Relaxed surfaces of CsSb8Te4Zr6Ge12Nb6 (Fmmm)

Miller indices refer to the conventional cell with roughly a = 5.3 Å, b = 15.8 Å, c = 41.9 Å. A slab's termination, or an adsorbate's site, needn't be the most stable one. Unless it was free, the lattice is the bulk crystal's, which may come from another functional.

A (001) slab (2 Cs, 24 Ge, 12 Nb, 16 Sb, 8 Te and 12 Zr atoms), relaxed in r2SCAN+rVV10:
74
Lattice="8.3483 0 0 -3.3474 10.0287 0 0 0 37.4391" pbc="T T F"
Cs 0 0 8.389
Te 2.513 0.838 11.1
Sb -0.832 2.503 11.142
Te 4.167 4.176 11.084
Te 0.834 5.853 11.084
Sb 5.833 7.526 11.142
Te 2.487 9.191 11.1
Zr 5.021 1.682 12.45
Zr 1.662 3.348 12.448
Zr -1.674 5.014 12.442
Zr 3.339 6.681 12.448
Zr -0.02 8.347 12.45
Zr 0 0 12.49
Ge 4.174 0 14.605
Ge 6.672 0.837 14.611
Ge 0.839 1.678 14.61
Ge 3.338 2.508 14.607
Ge 5.84 3.342 14.603
Ge 0 4.179 14.602
Ge 2.5 5.014 14.609
Ge 5 5.85 14.602
Ge -0.839 6.687 14.603
Ge 1.663 7.521 14.607
Ge 4.161 8.351 14.609
Ge -1.671 9.192 14.611
Nb 2.506 0.837 16.642
Nb -0.837 2.51 16.634
Nb 4.171 4.179 16.64
Nb 0.83 5.85 16.64
Nb -2.51 7.519 16.634
Nb 2.494 9.192 16.642
Sb 0 0 17.798
Sb 5.008 1.671 17.802
Sb 1.667 3.344 17.801
Sb -1.673 5.014 17.8
Sb 3.334 6.685 17.801
Sb -0.008 8.357 17.802
Sb 2.503 0.836 19.637
Sb -0.837 2.507 19.641
Sb 4.172 4.179 19.637
Sb 0.831 5.851 19.638
Sb -2.511 7.522 19.639
Sb 2.497 9.192 19.638
Nb 5.005 1.67 20.797
Nb 1.67 3.344 20.797
Nb -1.674 5.017 20.805
Nb 3.334 6.686 20.8
Nb -0.007 8.357 20.799
Nb -3.347 10.026 20.805
Ge 4.173 -0.001 22.832
Ge 6.672 0.83 22.83
Ge 0.84 1.67 22.828
Ge 3.337 2.507 22.834
Ge 5.835 3.344 22.828
Ge 0.003 4.185 22.83
Ge 2.502 5.015 22.832
Ge 5.003 5.849 22.836
Ge -0.836 6.686 22.837
Ge 1.664 7.522 22.83
Ge 4.164 8.357 22.837
Ge -1.676 9.194 22.836
Zr -0.837 2.507 24.949
Zr 2.49 0.825 24.989
Zr 4.184 4.189 24.989
Zr 0.825 5.855 24.991
Zr -2.51 7.521 24.998
Zr 2.502 9.188 24.991
Sb 8.343 0.004 26.297
Te 4.998 1.669 26.339
Te 1.677 3.345 26.339
Sb -1.669 5.01 26.297
Te 3.33 6.683 26.355
Te -0.003 8.36 26.355
Cs -0.836 2.507 29.05

A (133) slab (3 Cs, 36 Ge, 18 Nb, 24 Sb, 12 Te and 18 Zr atoms), relaxed in r2SCAN+rVV10:
111
Lattice="11.2064 0 0 5.6107 21.7917 0 0 0 28.7128" pbc="T T F"
Te 15.007 19.003 8.019
Ge 14.974 15.331 9.148
Ge 7.466 15.409 9.079
Ge 11.232 15.421 9.075
Sb 1.958 5.054 9.385
Te 9.433 3.583 9.604
Sb 7.458 10.335 9.596
Sb 3.746 10.374 9.596
Sb 11.219 10.368 9.575
Zr 9.336 17.355 9.795
Zr 5.454 17.507 9.784
Zr 13.277 17.557 9.787
Cs 10.658 0.049 10.438
Ge 7.506 6.751 10.531
Nb 7.417 13.136 10.515
Nb 11.28 13.143 10.521
Ge 3.669 6.82 10.598
Ge 11.27 6.794 10.579
Nb 3.736 13.135 10.616
Ge 9.348 14.998 10.897
Ge 13.096 15.085 10.911
Ge 5.6 15.065 10.952
Nb 5.601 8.683 11.147
Nb 9.353 8.696 11.14
Nb 13.073 8.751 11.181
Te 11.224 18.496 11.648
Te 7.469 18.514 11.685
Zr 7.633 4.147 11.754
Zr 11.214 4.221 11.803
Sb 9.35 11.539 11.822
Zr 3.575 4.253 11.852
Sb 5.598 11.496 11.886
Sb 13.082 11.525 11.923
Sb 14.964 18.385 11.941
Ge 5.616 6.197 12.231
Ge 9.343 6.262 12.34
Ge 1.839 6.332 12.432
Ge 11.225 14.626 12.748
Ge 7.473 14.61 12.757
Ge 14.954 14.631 12.822
Te 5.582 2.405 12.976
Te 1.821 2.35 13.165
Sb 3.734 9.303 13.235
Sb 7.481 9.274 13.2
Sb 11.195 9.307 13.231
Sb 9.369 2.371 13.305
Zr 9.351 16.712 13.29
Zr 5.621 16.706 13.397
Zr 13.072 16.686 13.373
Nb 3.739 12.197 14.046
Nb 7.487 12.156 13.967
Nb 11.202 12.196 14.006
Ge 7.476 5.74 14.133
Ge 11.187 5.741 14.219
Ge 3.723 5.764 14.18
Cs 13.077 20.831 14.356
Ge 5.613 14.107 14.533
Ge 9.355 14.13 14.494
Ge 13.066 14.131 14.58
Nb 5.598 7.674 14.666
Nb 9.341 7.675 14.707
Nb 13.055 7.714 14.746
Zr 3.715 3.165 15.316
Zr 7.47 3.185 15.34
Zr 11.191 3.159 15.423
Sb 11.174 17.5 15.407
Sb 5.602 10.568 15.477
Sb 9.348 10.564 15.482
Sb 13.062 10.597 15.513
Te 7.515 17.521 15.547
Te 14.961 17.466 15.737
Ge 5.589 5.24 15.89
Ge 9.318 5.244 15.965
Ge 1.863 5.261 15.956
Ge 7.497 13.539 16.281
Ge 11.199 13.609 16.372
Ge 3.72 13.674 16.481
Sb 5.578 1.486 16.771
Sb 7.46 8.346 16.789
Sb 3.738 8.374 16.827
Sb 11.192 8.332 16.891
Zr 5.762 15.618 16.861
Zr 9.329 15.65 16.91
Te 1.867 1.357 17.028
Zr 12.909 15.724 16.959
Te 9.318 1.375 17.065
Nb 7.469 11.12 17.532
Nb 3.735 11.188 17.566
Nb 11.19 11.175 17.573
Ge 3.736 4.806 17.761
Ge 7.446 4.786 17.802
Ge 11.195 4.872 17.816
Nb 5.6 6.736 18.096
Ge 5.667 13.051 18.115
Ge 9.273 13.076 18.134
Nb 1.92 6.734 18.198
Nb 9.262 6.727 18.192
Ge 13.036 13.12 18.182
Cs 9.885 19.821 18.275
Zr 7.266 2.314 18.926
Zr 3.882 2.364 18.929
Zr 11.207 2.516 18.918
Sb 5.59 9.497 19.117
Sb 9.323 9.503 19.138
Sb 13.085 9.535 19.117
Te 11.109 16.288 19.109
Sb 7.378 14.817 19.328
Ge 1.87 4.461 19.634
Ge 5.568 4.54 19.565
Ge 9.31 4.45 19.638
Te 5.536 0.867 20.694

A (103) slab (5 Cs, 60 Ge, 30 Nb, 40 Sb, 20 Te and 30 Zr atoms), relaxed in r2SCAN+rVV10 with the first 59 atoms held:
185
Lattice="15.8376 0 0 0 22.5024 0 0 0 28.2455" pbc="T T F"
Te 2.646 4.582 12.114
Sb 7.919 4.627 12.096
Te 13.191 4.582 12.114
Ge 1.326 8.337 12.115
Ge 3.959 8.336 12.112
Ge 6.593 8.335 12.109
Ge 9.245 8.335 12.109
Ge 11.878 8.336 12.112
Ge 14.512 8.337 12.115
Sb 2.64 11.792 12.223
Sb 7.919 11.788 12.224
Sb 13.198 11.792 12.223
Zr 2.629 19.448 12.164
Zr 7.919 19.422 12.174
Zr 13.209 19.448 12.164
Nb 0 10.698 12.635
Nb 5.278 10.704 12.633
Nb 10.56 10.704 12.633
Cs 0 1.863 13.137
Nb 0 15.53 13.64
Nb 5.278 15.524 13.642
Nb 10.56 15.524 13.642
Zr 2.629 6.78 14.11
Zr 7.919 6.806 14.1
Zr 13.209 6.78 14.11
Sb 2.64 14.436 14.052
Sb 7.919 14.44 14.05
Sb 13.198 14.436 14.052
Ge 1.326 17.891 14.16
Ge 3.959 17.892 14.162
Ge 6.593 17.893 14.165
Ge 9.245 17.893 14.165
Ge 11.878 17.892 14.162
Ge 14.512 17.891 14.16
Te 2.646 21.646 14.161
Sb 7.919 21.601 14.178
Te 13.191 21.646 14.161
Te 5.272 5.513 14.587
Te 10.565 5.513 14.587
Sb 0 5.559 14.57
Ge 1.326 9.267 14.583
Ge 3.959 9.267 14.586
Ge 6.593 9.269 14.588
Ge 9.245 9.269 14.588
Ge 11.878 9.267 14.586
Ge 14.512 9.267 14.583
Zr 0 20.354 14.648
Zr 5.29 20.379 14.638
Zr 10.547 20.379 14.638
Sb 0 12.719 14.698
Sb 5.279 12.723 14.696
Sb 10.558 12.723 14.696
Nb 2.641 11.635 15.106
Nb 7.919 11.63 15.108
Nb 13.197 11.635 15.106
Cs 7.919 2.794 15.611
Nb 2.641 16.456 16.115
Nb 7.919 16.461 16.113
Nb 13.197 16.456 16.115
Cs 0 0.237 8.497
Sb 0 4.254 8.943
Sb 2.648 12.715 8.94
Sb 7.919 12.72 8.947
Sb 13.189 12.715 8.94
Nb 0 13.711 8.928
Nb 5.278 13.734 8.93
Nb 10.56 13.734 8.93
Te 5.298 4.149 8.961
Te 10.54 4.149 8.961
Sb 7.919 19.02 9.028
Te 2.603 19.611 9.103
Te 13.235 19.611 9.103
Ge 1.32 15.956 9.204
Ge 3.955 15.976 9.187
Ge 6.612 15.966 9.189
Ge 9.225 15.966 9.189
Ge 11.883 15.976 9.187
Ge 14.518 15.956 9.204
Zr 2.638 5.163 9.382
Zr 7.919 5.205 9.39
Zr 13.2 5.163 9.382
Ge 1.306 7.577 9.581
Ge 3.963 7.588 9.583
Ge 6.577 7.61 9.586
Ge 9.26 7.61 9.586
Ge 11.874 7.588 9.583
Ge 14.532 7.577 9.581
Sb 0 10.805 9.714
Sb 5.276 10.804 9.707
Sb 10.562 10.804 9.707
Zr 0 18.466 9.753
Zr 5.226 18.492 9.768
Zr 10.612 18.492 9.768
Nb 2.639 9.867 10.268
Nb 7.919 9.872 10.265
Nb 13.199 9.867 10.268
Cs 7.919 1 10.532
Nb 2.645 14.579 11.238
Nb 7.919 14.602 11.24
Nb 13.193 14.579 11.238
Zr 0 5.913 11.606
Zr 5.287 5.892 11.602
Zr 10.551 5.892 11.602
Sb 0 13.474 11.616
Sb 5.284 13.476 11.615
Sb 10.553 13.476 11.615
Ge 1.314 16.923 11.664
Ge 3.957 16.922 11.669
Ge 6.579 16.929 11.669
Ge 9.259 16.929 11.669
Ge 11.88 16.922 11.669
Ge 14.523 16.923 11.664
Sb 0 20.604 11.723
Te 5.301 20.685 11.657
Te 10.536 20.685 11.657
Sb 0 15.331 16.501
Sb 5.279 15.324 16.505
Sb 10.559 15.324 16.505
Zr 5.274 7.702 16.641
Zr 10.564 7.702 16.641
Zr 0 7.751 16.618
Sb 0 0.047 16.655
Te 5.268 0.092 16.661
Te 10.569 0.092 16.661
Ge 1.314 18.799 16.665
Ge 3.968 18.805 16.662
Ge 6.578 18.803 16.659
Ge 9.26 18.803 16.659
Ge 11.87 18.805 16.662
Ge 14.523 18.799 16.665
Sb 7.919 6.592 17.022
Te 2.602 6.462 17.101
Te 13.235 6.462 17.101
Ge 1.339 10.235 17.077
Ge 3.958 10.234 17.082
Ge 6.606 10.225 17.094
Ge 9.231 10.225 17.094
Ge 11.88 10.234 17.082
Ge 14.498 10.235 17.077
Sb 2.635 13.677 17.138
Sb 7.919 13.678 17.135
Sb 13.202 13.677 17.138
Zr 7.919 21.228 17.145
Zr 2.628 21.251 17.16
Zr 13.209 21.251 17.16
Nb 0 12.553 17.51
Nb 5.276 12.565 17.513
Nb 10.562 12.565 17.513
Cs 0 3.638 18.3
Nb 0 17.251 18.483
Nb 5.277 17.252 18.476
Nb 10.56 17.252 18.476
Zr 2.689 8.666 18.982
Zr 7.919 8.664 19.018
Zr 13.149 8.666 18.982
Sb 2.643 16.332 19.037
Sb 7.919 16.333 19.036
Sb 13.195 16.332 19.037
Ge 1.341 19.521 19.174
Ge 3.955 19.538 19.181
Ge 6.618 19.549 19.186
Ge 9.219 19.549 19.186
Ge 11.883 19.538 19.181
Ge 14.497 19.521 19.174
Zr 0 21.93 19.358
Zr 5.256 21.958 19.388
Zr 10.582 21.958 19.388
Ge 1.308 11.189 19.558
Ge 3.966 11.182 19.569
Ge 6.597 11.192 19.552
Ge 9.241 11.192 19.552
Ge 11.872 11.182 19.569
Ge 14.53 11.189 19.558
Te 5.29 7.615 19.652
Te 10.548 7.615 19.652
Te 2.606 0.484 19.799
Te 13.231 0.484 19.799
Sb 0 8.172 19.755
Nb 2.641 13.417 19.824
Nb 7.919 13.433 19.82
Nb 13.197 13.417 19.824
Sb 0 14.433 19.804
Sb 5.272 14.427 19.812
Sb 10.566 14.427 19.812
Sb 7.919 0.175 19.874

A (010) slab (3 Cs, 36 Ge, 18 Nb, 24 Sb, 12 Te and 18 Zr atoms), relaxed in r2SCAN+rVV10:
111
Lattice="5.2863 0 0 2.6431 21.0591 0 0 0 40.1364" pbc="T T F"
Ge 3.952 6.77 8.378
Ge 6.595 14.289 8.378
Te 5.301 3.498 9.022
Te 2.658 17.561 9.022
Sb 2.64 9.486 9.396
Sb 5.283 11.573 9.396
Zr 2.65 4.46 9.563
Zr 5.293 16.599 9.563
Nb 5.29 8.538 9.741
Nb 2.647 12.521 9.741
Ge 1.328 6.535 10.745
Ge 3.971 14.524 10.745
Ge 3.978 6.509 10.896
Ge 6.621 14.55 10.896
Cs 0.007 0 11.588
Sb 2.649 3.002 12.026
Sb 5.292 18.057 12.026
Zr 5.284 4.295 12.077
Zr 2.641 16.764 12.077
Nb 2.647 8.473 12.238
Sb 5.295 9.652 12.246
Sb 2.652 11.407 12.246
Nb 5.29 12.586 12.238
Ge 1.315 6.419 13.428
Ge 3.959 14.64 13.428
Ge 3.96 6.416 13.509
Ge 6.603 14.643 13.509
Te 5.289 2.886 14.72
Zr 2.645 4.237 14.749
Zr 5.288 16.822 14.749
Te 2.646 18.173 14.72
Nb 5.277 8.434 14.838
Nb 2.634 12.625 14.838
Sb 2.635 9.601 14.851
Sb 5.278 11.458 14.851
Ge 1.322 6.39 16.093
Ge 3.959 6.387 16.116
Ge 3.966 14.669 16.093
Ge 6.602 14.672 16.116
Te 2.641 2.881 17.398
Zr 5.286 4.22 17.42
Zr 2.643 16.839 17.42
Te 5.285 18.178 17.398
Nb 2.64 8.425 17.451
Sb 5.283 9.602 17.453
Sb 2.639 11.457 17.453
Nb 5.283 12.634 17.451
Ge 1.312 6.384 18.741
Ge 3.967 6.385 18.75
Ge 3.955 14.675 18.741
Ge 6.61 14.674 18.75
Cs 2.641 0 20.068
Sb 5.284 2.931 20.068
Zr 2.641 4.251 20.068
Nb 5.285 8.424 20.068
Sb 2.642 9.599 20.068
Sb 5.285 11.46 20.068
Nb 2.642 12.635 20.068
Zr 5.284 16.808 20.068
Sb 2.641 18.128 20.068
Ge 1.312 6.384 21.395
Ge 3.967 6.385 21.387
Ge 3.955 14.675 21.395
Ge 6.61 14.674 21.387
Te 2.641 2.881 22.738
Zr 5.286 4.22 22.716
Nb 2.64 8.425 22.685
Sb 5.283 9.602 22.684
Sb 2.639 11.457 22.684
Nb 5.283 12.634 22.685
Zr 2.643 16.839 22.716
Te 5.285 18.178 22.738
Ge 1.322 6.39 24.044
Ge 3.959 6.387 24.02
Ge 3.966 14.669 24.044
Ge 6.602 14.672 24.02
Nb 5.277 8.434 25.298
Sb 2.635 9.601 25.286
Sb 5.278 11.458 25.286
Nb 2.634 12.625 25.298
Te 5.289 2.886 25.416
Zr 2.645 4.237 25.387
Zr 5.288 16.822 25.387
Te 2.646 18.173 25.416
Ge 3.96 6.416 26.628
Ge 6.603 14.643 26.628
Ge 1.315 6.419 26.708
Ge 3.959 14.64 26.708
Nb 2.647 8.473 27.898
Sb 5.295 9.652 27.891
Sb 2.652 11.407 27.891
Nb 5.29 12.586 27.898
Sb 2.649 3.002 28.11
Zr 5.284 4.295 28.059
Zr 2.641 16.764 28.059
Sb 5.292 18.057 28.11
Cs 0.007 0 28.548
Ge 3.978 6.509 29.24
Ge 6.621 14.55 29.24
Ge 1.328 6.535 29.391
Ge 3.971 14.524 29.391
Nb 5.29 8.538 30.395
Nb 2.647 12.521 30.395
Zr 2.65 4.46 30.573
Zr 5.293 16.599 30.573
Sb 2.64 9.486 30.741
Sb 5.283 11.573 30.741
Te 5.301 3.498 31.114
Te 2.658 17.561 31.114
Ge 3.952 6.77 31.758
Ge 6.595 14.289 31.758

A (011) slab (2 Cs, 24 Ge, 12 Nb, 16 Sb, 8 Te and 12 Zr atoms), relaxed in r2SCAN+rVV10 with the first 25 atoms held:
74
Lattice="5.2863 0 0 0 22.4987 0 0 0 30.1972" pbc="T T F"
Cs 0 0 12.629
Nb 0 13.658 13.132
Sb 2.643 12.57 13.543
Zr 2.643 4.912 13.591
Ge 1.324 16.023 13.648
Ge 3.962 16.023 13.648
Sb 2.643 19.734 13.669
Te 0 3.651 14.084
Ge 1.322 7.402 14.076
Ge 3.965 7.402 14.076
Zr 0 18.486 14.138
Sb 0 10.857 14.187
Nb 2.643 9.769 14.595
Nb 2.643 14.593 15.602
Sb 0 13.503 16.012
Zr 0 5.848 16.082
Ge 1.324 16.956 16.13
Ge 3.962 16.956 16.13
Te 0 20.711 16.129
Te 2.643 4.575 16.542
Ge 1.319 8.329 16.541
Ge 3.968 8.329 16.541
Zr 2.643 19.437 16.589
Sb 2.643 11.783 16.659
Nb 0 10.693 17.069
Te 0 2.376 8.42
Sb 2.643 10.896 8.424
Nb 0 11.87 8.431
Te 2.643 17.666 8.611
Ge 1.319 14.111 8.665
Ge 3.967 14.111 8.665
Zr 2.643 3.336 8.863
Ge 1.317 5.778 9.046
Ge 3.969 5.778 9.046
Sb 0 8.948 9.235
Zr 0 16.601 9.222
Nb 2.643 8.034 9.762
Nb 2.643 12.736 10.728
Zr 0 4.075 11.062
Sb 0 11.623 11.107
Ge 1.315 15.064 11.153
Ge 3.971 15.064 11.153
Te 0 18.796 11.159
Sb 2.643 2.76 11.572
Ge 1.329 6.5 11.584
Ge 3.957 6.5 11.584
Zr 2.643 17.597 11.611
Sb 2.643 9.97 11.732
Nb 0 8.869 12.166
Nb 0 15.498 18.045
Sb 2.643 14.394 18.472
Zr 2.643 6.771 18.593
Ge 1.33 17.868 18.617
Ge 3.956 17.868 18.617
Te 2.643 21.662 18.585
Sb 0 5.584 19.025
Ge 1.318 9.293 19.056
Ge 3.968 9.293 19.056
Sb 0 12.739 19.088
Zr 0 20.319 19.118
Nb 2.643 11.631 19.474
Cs 2.643 2.795 20.291
Nb 2.643 16.334 20.439
Zr 0 7.73 20.978
Sb 0 15.418 20.977
Ge 1.308 18.621 21.137
Ge 3.978 18.621 21.137
Zr 2.643 21.065 21.332
Ge 1.322 10.253 21.533
Ge 3.965 10.253 21.533
Te 2.643 6.682 21.619
Sb 0 21.984 21.746
Nb 0 12.493 21.764
Sb 2.643 13.463 21.782

A (131) slab (3 Cs, 36 Ge, 18 Nb, 24 Sb, 12 Te and 18 Zr atoms), relaxed in r2SCAN+rVV10:
111
Lattice="11.2064 0 0 1.8702 21.1417 0 0 0 28.0654" pbc="T T F"
Te 11.26 17.984 8.019
Sb 2.36 4.323 8.315
Te 9.365 3.388 8.615
Ge 3.608 6.701 8.983
Ge 11.238 6.64 9.064
Ge 7.499 6.652 9.064
Nb 5.605 8.496 9.404
Nb 9.363 8.521 9.414
Nb 1.801 8.586 9.427
Sb 5.625 11.444 9.457
Sb 1.855 11.488 9.499
Sb 9.353 11.472 9.48
Ge 3.73 14.669 9.696
Ge 7.492 14.679 9.666
Ge 11.214 14.606 9.774
Cs 10.656 0.012 9.968
Zr 5.616 16.649 10.003
Zr 1.715 16.773 9.998
Zr 9.525 16.801 9.984
Zr 11.251 4.292 10.628
Zr 7.617 4.216 10.687
Zr 3.621 4.258 10.844
Ge 5.57 6.306 10.802
Ge 1.857 6.438 10.934
Ge 9.358 6.395 10.902
Sb 7.471 9.608 11.14
Sb 3.728 9.608 11.152
Sb 11.18 9.628 11.193
Nb 3.731 12.519 11.432
Nb 7.488 12.515 11.441
Nb 11.204 12.524 11.486
Ge 5.617 14.527 11.536
Ge 1.872 14.557 11.582
Ge 9.336 14.559 11.554
Te 7.491 18.048 11.697
Te 3.73 18.076 11.701
Sb 11.219 18.015 11.985
Te 5.631 2.669 12.239
Te 1.796 2.682 12.418
Sb 9.385 2.776 12.483
Ge 7.466 6.21 12.74
Ge 11.195 6.211 12.788
Ge 3.722 6.25 12.782
Nb 5.597 8.218 12.904
Nb 9.333 8.23 12.948
Nb 1.847 8.253 12.959
Sb 1.865 11.234 13.213
Sb 5.607 11.226 13.181
Sb 9.338 11.235 13.22
Ge 3.743 14.428 13.44
Ge 7.478 14.431 13.441
Ge 11.204 14.445 13.492
Zr 5.61 16.594 13.596
Zr 1.879 16.594 13.686
Zr 9.325 16.58 13.685
Cs 9.336 20.812 14.033
Zr 3.716 3.888 14.379
Zr 7.477 3.902 14.38
Zr 11.192 3.888 14.47
Ge 5.598 6.037 14.573
Ge 1.852 6.054 14.625
Ge 9.324 6.051 14.625
Sb 7.464 9.247 14.845
Sb 3.731 9.248 14.853
Sb 11.195 9.256 14.884
Nb 3.749 12.228 15.106
Nb 7.469 12.252 15.117
Nb 11.205 12.263 15.161
Ge 1.874 14.232 15.283
Ge 5.608 14.271 15.277
Ge 9.336 14.271 15.325
Sb 7.417 17.706 15.582
Te 3.8 17.8 15.648
Te 11.171 17.813 15.826
Sb 5.583 2.466 16.08
Te 1.866 2.406 16.364
Te 9.311 2.434 16.368
Ge 3.724 5.925 16.483
Ge 7.466 5.923 16.511
Ge 11.185 5.955 16.53
Nb 1.865 7.963 16.633
Nb 5.598 7.958 16.58
Nb 9.315 7.967 16.625
Sb 1.868 10.873 16.913
Sb 5.622 10.854 16.873
Sb 9.331 10.873 16.925
Ge 3.738 14.043 17.131
Ge 7.444 14.087 17.163
Zr 1.975 16.224 17.222
Ge 11.232 14.175 17.264
Zr 5.552 16.19 17.437
Zr 9.185 16.266 17.379
Zr 3.881 3.708 18.067
Zr 7.277 3.681 18.081
Zr 11.186 3.833 18.062
Cs 6.146 20.469 18.097
Ge 5.588 5.876 18.291
Ge 1.866 5.812 18.369
Ge 9.31 5.803 18.399
Sb 3.741 8.994 18.567
Sb 7.449 9.01 18.586
Sb 11.177 9.037 18.608
Nb 3.795 11.896 18.638
Nb 7.439 11.96 18.652
Nb 11.197 11.986 18.662
Ge 5.564 13.842 19.002
Ge 9.303 13.83 19.001
Ge 1.988 13.781 19.082
Te 7.437 17.093 19.45
Sb 3.235 16.159 19.75
Te 5.542 2.497 20.046

A (113) slab (3 Cs, 36 Ge, 18 Nb, 24 Sb, 12 Te and 18 Zr atoms), relaxed in r2SCAN+rVV10 with the first 47 atoms held:
111
Lattice="8.3483 0 0 2.5105 22.362 0 0 0 30.6618" pbc="T T F"
Ge 5.011 14.63 12.528
Nb 3.342 12.435 12.632
Ge 6.671 5.764 12.912
Te 6.675 18.221 12.921
Zr 5.018 3.447 12.975
Sb 5.844 11.059 13.027
Sb 8.348 9.05 13.198
Zr 9.185 16.639 13.245
Sb 7.511 1.939 13.32
Ge 7.508 14.348 13.316
Nb 2.505 7.678 13.595
Ge 0.838 5.482 13.703
Ge 1.675 14.066 14.106
Nb 8.348 11.878 14.208
Zr 1.657 2.888 14.542
Ge 3.337 5.202 14.485
Te 3.347 17.658 14.499
Sb 2.504 10.497 14.602
Cs 9.185 20.675 14.687
Sb 5.008 8.492 14.773
Zr 5.855 16.101 14.832
Te 4.164 1.331 14.875
Ge 4.174 13.787 14.889
Nb 7.511 7.11 15.167
Ge 5.836 4.923 15.268
Ge 6.673 13.507 15.672
Nb 5.007 11.311 15.779
Zr 6.675 2.35 16.129
Ge 8.351 4.64 16.059
Sb 8.348 17.05 16.055
Sb 7.511 9.938 16.177
Sb 1.667 7.93 16.347
Zr 2.493 15.541 16.4
Te 0.837 0.767 16.453
Ge 9.188 13.225 16.462
Nb 4.17 6.554 16.743
Ge 2.5 4.358 16.846
Ge 3.337 12.944 17.25
Nb 1.668 10.748 17.354
Ge 4.998 4.078 17.634
Te 5.001 16.535 17.643
Zr 3.344 1.761 17.697
Sb 4.171 9.372 17.75
Sb 6.675 7.364 17.92
Sb 5.838 0.252 18.042
Ge 5.835 12.662 18.038
Zr 7.511 14.952 17.968
Te 8.522 19.494 7.829
Ge 8.332 7.493 8.222
Sb 1.055 4.484 8.358
Sb 1.756 10.751 8.447
Zr 6.77 5.258 8.472
Ge 9.212 15.721 8.561
Zr 2.355 18.082 8.72
Ge 2.518 7.231 8.936
Nb 4.091 9.358 9.078
Te 4.992 18.955 9.286
Ge 3.337 15.541 9.386
Nb 1.676 13.467 9.631
Ge 5.026 6.969 9.666
Sb 4.19 12.224 9.832
Sb 6.698 10.123 9.914
Cs 10.819 22.21 9.862
Te 5.853 3.002 10.006
Zr 3.393 4.614 9.956
Ge 5.856 15.332 10.057
Zr 7.531 17.718 10.058
Nb 9.216 8.807 10.519
Ge 7.525 6.696 10.574
Ge 8.332 15.151 10.924
Nb 6.674 12.958 11.128
Ge 1.707 6.363 11.34
Sb 9.994 18.679 11.348
Zr 8.358 4.064 11.371
Sb 9.17 11.576 11.463
Zr 4.182 17.203 11.646
Te 2.478 2.458 11.669
Sb 3.357 9.654 11.673
Ge 2.506 14.902 11.751
Ge 4.198 6.086 12.128
Nb 5.846 8.257 12.06
Nb 0.843 6.007 18.272
Ge 7.5 3.814 18.453
Ge 8.342 12.333 18.838
Nb 6.66 10.2 18.87
Ge 1.68 3.536 19.189
Sb 9.155 8.794 19.263
Zr 8.312 1.24 19.391
Zr 4.175 14.405 19.448
Te 10.037 15.989 19.361
Sb 3.349 6.885 19.477
Ge 2.509 12.099 19.619
Cs 7.515 19.05 19.582
Nb 5.828 5.514 19.794
Te 5.014 22.291 19.988
Ge 4.175 3.353 20.081
Nb 3.304 9.655 20.404
Ge 4.971 11.773 20.474
Zr 5.112 0.828 20.67
Ge 6.649 3.176 20.89
Zr 9.119 13.792 20.993
Sb 6.523 14.787 20.95
Sb 8.314 6.179 21.08
Sb 5.786 8.353 21.061
Ge 7.458 11.483 21.246
Nb 2.467 4.98 21.258
Ge 0.849 2.957 21.53
Te 9.804 21.88 21.663
Nb 8.418 9.117 21.845
Ge 1.624 11.28 21.901
Sb 2.416 7.659 22.427
